Relaxed structures: I4/mmm Pt2Si(101) on Fm-3m ZrO2(110)

5 cells of Pt2Si(101) on 4 of ZrO2(110), with [10-1] along [1-10]; the film is strained by +3.2% and +0.7% in the plane and −2.0% along its normal. The learned potential PET-MAD placed the film on the substrate, for up to three pairs of terminations. DFT then relaxed up to 6 Å on each side of the interface, with the rest of the substrate held and the rest of the film rigid, and the same atoms of each slab alone.

The interface (88 O, 40 Pt, 20 Si and 44 Zr atoms), relaxed in r2SCAN+rVV10:
192
Lattice="-7.1852 0 0 -3.5926 -10.1614 0 0 0 44.8" pbc="T T F"
O -8.981 -8.934 6.89
O -5.389 -8.934 6.89
O -8.982 -6.299 6.889
O -5.39 -6.299 6.889
O -5.389 -3.853 6.89
O -1.796 -3.853 6.89
O -5.389 -1.218 6.889
O -1.797 -1.218 6.889
Zr -7.184 -5.082 7.153
Zr -3.592 -5.082 7.153
Zr -7.184 -0.002 7.153
Zr -3.592 -0.002 7.153
Zr -8.98 -7.622 8.543
Zr -5.387 -7.622 8.543
Zr -5.387 -2.542 8.543
Zr -1.795 -2.542 8.543
O -7.185 -8.889 8.726
O -3.592 -8.889 8.726
O -7.184 -6.365 8.725
O -3.591 -6.365 8.725
O -7.185 -3.808 8.726
O -3.592 -3.808 8.726
O -7.184 -1.285 8.725
O -3.591 -1.285 8.725
O -8.981 -8.89 10.52
O -5.388 -8.89 10.52
O -8.981 -6.342 10.52
O -5.389 -6.342 10.52
O -5.388 -3.81 10.52
O -1.796 -3.81 10.52
O -5.389 -1.262 10.52
O -1.796 -1.262 10.52
Zr -7.185 -5.081 10.593
Zr -3.593 -5.081 10.593
Zr -3.593 0 10.593
Zr 0 0 10.593
O -7.185 -8.891 12.308
O -3.593 -8.891 12.308
Zr -8.982 -7.621 12.308
Zr -5.389 -7.621 12.308
O -7.185 -6.351 12.308
O -3.593 -6.351 12.308
O -7.185 -3.811 12.308
O -3.593 -3.811 12.308
Zr -5.389 -2.54 12.308
Zr -1.796 -2.54 12.308
O -7.185 -1.27 12.308
O -3.593 -1.27 12.308
O -8.982 -8.891 14.105
O -5.389 -8.891 14.105
O -8.982 -6.351 14.105
O -5.389 -6.351 14.105
Zr -7.185 -5.081 14.105
Zr -3.593 -5.081 14.105
O -5.389 -3.811 14.105
O -1.796 -3.811 14.105
O -5.389 -1.27 14.105
O -1.796 -1.27 14.105
Zr -3.593 0 14.105
Zr 0 0 14.105
O -7.185 -8.891 15.901
O -3.593 -8.891 15.901
Zr -8.982 -7.621 15.901
Zr -5.389 -7.621 15.901
O -7.185 -6.351 15.901
O -3.593 -6.351 15.901
O -7.185 -3.811 15.901
O -3.593 -3.811 15.901
Zr -5.389 -2.54 15.901
Zr -1.796 -2.54 15.901
O -7.185 -1.27 15.901
O -3.593 -1.27 15.901
O -8.982 -8.891 17.697
O -5.389 -8.891 17.697
O -8.982 -6.351 17.697
O -5.389 -6.351 17.697
Zr -7.185 -5.081 17.697
Zr -3.593 -5.081 17.697
O -5.389 -3.811 17.697
O -1.796 -3.811 17.697
O -5.389 -1.27 17.697
O -1.796 -1.27 17.697
Zr -3.593 0 17.697
Zr 0 0 17.697
O -7.185 -8.891 19.494
O -3.593 -8.891 19.494
Zr -8.982 -7.621 19.494
Zr -5.389 -7.621 19.494
O -7.185 -6.351 19.494
O -3.593 -6.351 19.494
O -7.185 -3.811 19.494
O -3.593 -3.811 19.494
Zr -5.389 -2.54 19.494
Zr -1.796 -2.54 19.494
O -7.185 -1.27 19.494
O -3.593 -1.27 19.494
Zr -7.162 -10.153 21.245
Zr -3.615 -10.151 21.25
O -8.982 -6.231 21.198
Zr -7.187 -5.069 21.241
Zr -3.589 -5.066 21.241
O -5.39 -3.721 21.236
O -1.796 -1.167 21.245
O -8.988 -8.792 21.348
O -5.385 -8.799 21.254
O -1.794 -3.709 21.344
O -5.389 -1.175 21.332
O -5.39 -6.265 21.358
O -7.091 -8.962 23.088
O -3.694 -8.962 23.113
O -7.289 -6.425 23.081
O -3.493 -6.419 23.077
O -7.084 -3.874 23.079
O -3.688 -3.866 23.074
O -7.244 -1.338 23.094
O -3.534 -1.336 23.088
Zr -8.985 -7.682 23.207
Zr -5.395 -7.615 23.19
Zr -1.798 -2.569 23.2
Zr -5.389 -2.53 23.195
O -5.386 -6.272 24.74
Zr -7.224 -5.098 24.709
Zr -3.627 -5.115 24.701
Zr -3.609 -0.029 24.73
O -8.971 -8.923 24.795
O -1.787 -3.849 24.766
O -5.39 -1.215 24.796
Zr -7.191 -0.039 24.753
O -5.409 -8.871 25.034
O -8.979 -6.303 25.026
O -5.367 -3.823 25.018
O -1.799 -1.221 24.973
Pt -6.007 -8.159 27.105
Pt -2.429 -6.109 27.201
Pt -6.022 -4.093 27.18
Pt -2.396 -2.045 27.176
Pt -6.016 -0.012 27.435
Si -3.603 -8.128 27.805
Si -7.122 -6.133 27.826
Si -3.533 -4.073 27.839
Si -7.181 -2.072 27.818
Si -3.552 -0.016 27.864
Pt -8.302 -8.111 28.689
Pt -4.752 -6.126 28.68
Pt -8.33 -4.089 28.686
Pt -4.728 -2.09 28.685
Pt -1.2 -0.014 28.707
Pt -3.526 -8.153 30.27
Pt -7.118 -6.11 30.287
Pt -3.527 -4.104 30.285
Pt -7.121 -2.06 30.277
Pt -3.548 -0.026 30.295
Si -8.327 -8.147 31.073
Si -4.732 -6.129 31.075
Si -8.325 -4.083 31.076
Si -4.735 -2.066 31.07
Si -1.143 -0.025 31.078
Pt -5.933 -8.154 31.848
Pt -2.34 -6.122 31.848
Pt -5.933 -4.09 31.848
Pt -2.34 -2.058 31.848
Pt -5.933 -0.025 31.848
Pt -8.455 -8.155 33.488
Pt -4.862 -6.122 33.488
Pt -8.455 -4.09 33.488
Pt -4.862 -2.058 33.488
Pt -1.27 -0.026 33.488
Si -6.074 -8.153 34.261
Si -2.482 -6.121 34.261
Si -6.074 -4.088 34.261
Si -2.482 -2.056 34.261
Si -6.074 -0.024 34.261
Pt -3.7 -8.155 35.067
Pt -7.293 -6.122 35.067
Pt -3.7 -4.09 35.067
Pt -7.293 -2.058 35.067
Pt -3.7 -0.026 35.067
Pt -6.101 -8.156 36.634
Pt -2.509 -6.123 36.634
Pt -6.101 -4.091 36.634
Pt -2.509 -2.059 36.634
Pt -6.101 -0.026 36.634
Si -3.687 -8.154 37.578
Si -7.279 -6.122 37.578
Si -3.687 -4.09 37.578
Si -7.279 -2.057 37.578
Si -3.687 -0.025 37.578
Pt -8.488 -8.155 37.971
Pt -4.896 -6.123 37.971
Pt -8.488 -4.09 37.971
Pt -4.896 -2.058 37.971
Pt -1.303 -0.026 37.971

The strained slab of I4/mmm Pt2Si(101) alone (40 Pt and 20 Si atoms), relaxed in r2SCAN+rVV10:
60
Lattice="-7.1852 0 0 -3.5926 -10.1614 0 0 0 24" pbc="T T F"
Pt -9.535 -10.153 6.708
Pt -5.942 -8.121 6.708
Pt -2.35 -6.089 6.708
Pt -5.942 -4.056 6.708
Pt -2.35 -2.024 6.708
Si -7.15 -10.155 7.116
Si -3.557 -8.123 7.116
Si -7.15 -6.091 7.116
Si -3.557 -4.059 7.116
Si -7.15 -2.026 7.116
Pt -4.739 -10.155 8.037
Pt -8.332 -8.123 8.037
Pt -4.739 -6.091 8.037
Pt -8.332 -4.059 8.037
Pt -4.739 -2.026 8.037
Pt -7.127 -10.158 9.605
Pt -3.534 -8.125 9.605
Pt -7.127 -6.093 9.605
Pt -3.534 -4.061 9.605
Pt -7.127 -2.028 9.605
Si -4.738 -10.156 10.406
Si -8.331 -8.124 10.406
Si -4.738 -6.092 10.406
Si -8.331 -4.06 10.406
Si -4.738 -2.027 10.406
Pt -9.533 -10.156 11.18
Pt -5.94 -8.124 11.18
Pt -2.348 -6.092 11.18
Pt -5.94 -4.059 11.18
Pt -2.348 -2.027 11.18
Pt -4.87 -10.157 12.82
Pt -8.463 -8.124 12.82
Pt -4.87 -6.092 12.82
Pt -8.463 -4.06 12.82
Pt -4.87 -2.027 12.82
Si -9.674 -10.155 13.592
Si -6.082 -8.123 13.592
Si -2.489 -6.09 13.592
Si -6.082 -4.058 13.592
Si -2.489 -2.026 13.592
Pt -7.301 -10.157 14.399
Pt -3.708 -8.124 14.399
Pt -7.301 -6.092 14.399
Pt -3.708 -4.06 14.399
Pt -7.301 -2.028 14.399
Pt -9.701 -10.158 15.966
Pt -6.109 -8.125 15.966
Pt -2.516 -6.093 15.966
Pt -6.109 -4.061 15.966
Pt -2.516 -2.028 15.966
Si -7.287 -10.156 16.91
Si -3.694 -8.124 16.91
Si -7.287 -6.091 16.91
Si -3.694 -4.059 16.91
Si -7.287 -2.027 16.91
Pt -4.903 -10.157 17.303
Pt -8.496 -8.125 17.303
Pt -4.903 -6.092 17.303
Pt -8.496 -4.06 17.303
Pt -4.903 -2.028 17.303
